Relaxed structures: MgS0.5625Se0.4375/Hg0.5625Zn0.4375S0.8125Te0.1875 on InP(001)

Each layer is strained to the substrate's lattice, and an alloy is one quasirandom cell.

A superlattice of the two layers (Hg15Mg24S34Se9Te5Zn9), relaxed in r2SCAN:
96
Lattice="8.3226 0 0 0 8.3226 0 0 0 33.7886" pbc="T T T"
Mg 0.022 0.048 0.623
Mg 8.318 4.152 0.77
Mg 4.102 8.157 0.928
Mg 4.133 4.321 1.03
S 1.987 0.01 2.135
S 1.995 4.167 2.2
S 6.291 4.177 2.208
Se 6.308 8.311 2.193
Mg 2.05 2.073 3.488
Mg 1.946 6.265 3.468
Mg 6.247 2.139 3.589
Mg 6.334 6.188 3.601
S 4.113 2.091 4.839
S 0.026 2.09 4.878
Se 4.1 6.237 4.862
S 0.03 6.235 4.956
Mg 0.057 0.025 6.21
Mg 4.084 0.078 6.249
Mg 0.07 4.138 6.227
Mg 4.075 4.087 6.266
S 2.055 0.028 7.628
Se 6.249 0.026 7.615
S 2.056 4.13 7.646
Se 6.251 4.13 7.626
Mg 2.066 6.242 8.923
Mg 2.002 2.077 9.005
Mg 6.319 2.069 9.135
Mg 6.254 6.246 9.056
Se 4.122 2.072 10.435
Se 4.12 6.233 10.445
S 0.042 2.07 10.484
Se 0.042 6.243 10.489
Mg 0.091 0.065 11.905
Mg 0.03 4.086 11.891
Mg 4.159 4.144 11.909
Mg 4.087 8.322 11.901
S 2.096 4.123 13.224
S 6.255 4.117 13.197
S 2.103 0.017 13.327
Se 6.238 0.024 13.276
Mg 2.101 6.189 14.544
Mg 2.143 2.118 14.639
Mg 6.279 6.144 14.565
Mg 6.218 2.162 14.682
S 0.034 6.153 15.812
S 0.034 2.119 15.859
S 4.165 2.219 16.044
Se 4.188 6.076 16.038
Hg 0.014 8.272 17.178
Hg 4.121 0.031 17.446
Hg 8.283 4.169 17.445
Zn 4.185 4.072 17.49
S 2.18 4.152 18.717
S 6.158 4.093 18.865
S 2 8.23 18.877
Te 6.344 0.07 19.085
Hg 1.985 2.053 20.21
Hg 2.033 6.117 20.342
Zn 6.438 2.342 20.374
Hg 6.229 6.06 20.608
Te 4.249 2.237 21.782
S 8.267 2.323 21.809
S 4.068 6.047 21.966
S 0.064 6.108 21.997
Hg 8.319 0.135 23.201
Hg 4.062 8.24 23.237
Zn 0.023 4.163 23.305
Zn 4.143 4.244 23.433
S 2.066 4.051 24.545
S 6.25 4.177 24.614
S 2.046 0.14 24.814
Te 6.212 8.29 24.953
Zn 2.113 2.186 25.968
Hg 2.176 6.176 26.016
Zn 6.211 2.339 26.082
Zn 6.242 5.947 26.15
S 0.033 2.248 27.163
S 4.13 2.311 27.292
S 8.253 6.091 27.303
S 4.301 6.048 27.468
Hg 8.3 0.048 28.379
Hg 4.121 0.106 28.674
Zn 4.172 4.126 28.816
Hg 8.309 4.138 28.963
S 2.233 4.15 30.139
S 1.993 8.253 30.076
Te 6.32 0.098 30.319
S 6.115 4.051 30.258
Hg 2.063 1.98 31.57
Hg 2.077 6.224 31.639
Zn 6.376 2.278 31.753
Hg 6.186 6.106 31.839
S 8.264 2.16 33.108
Te 4.246 2.114 33.227
S 0.04 6.207 33.234
S 4.08 6.202 33.3
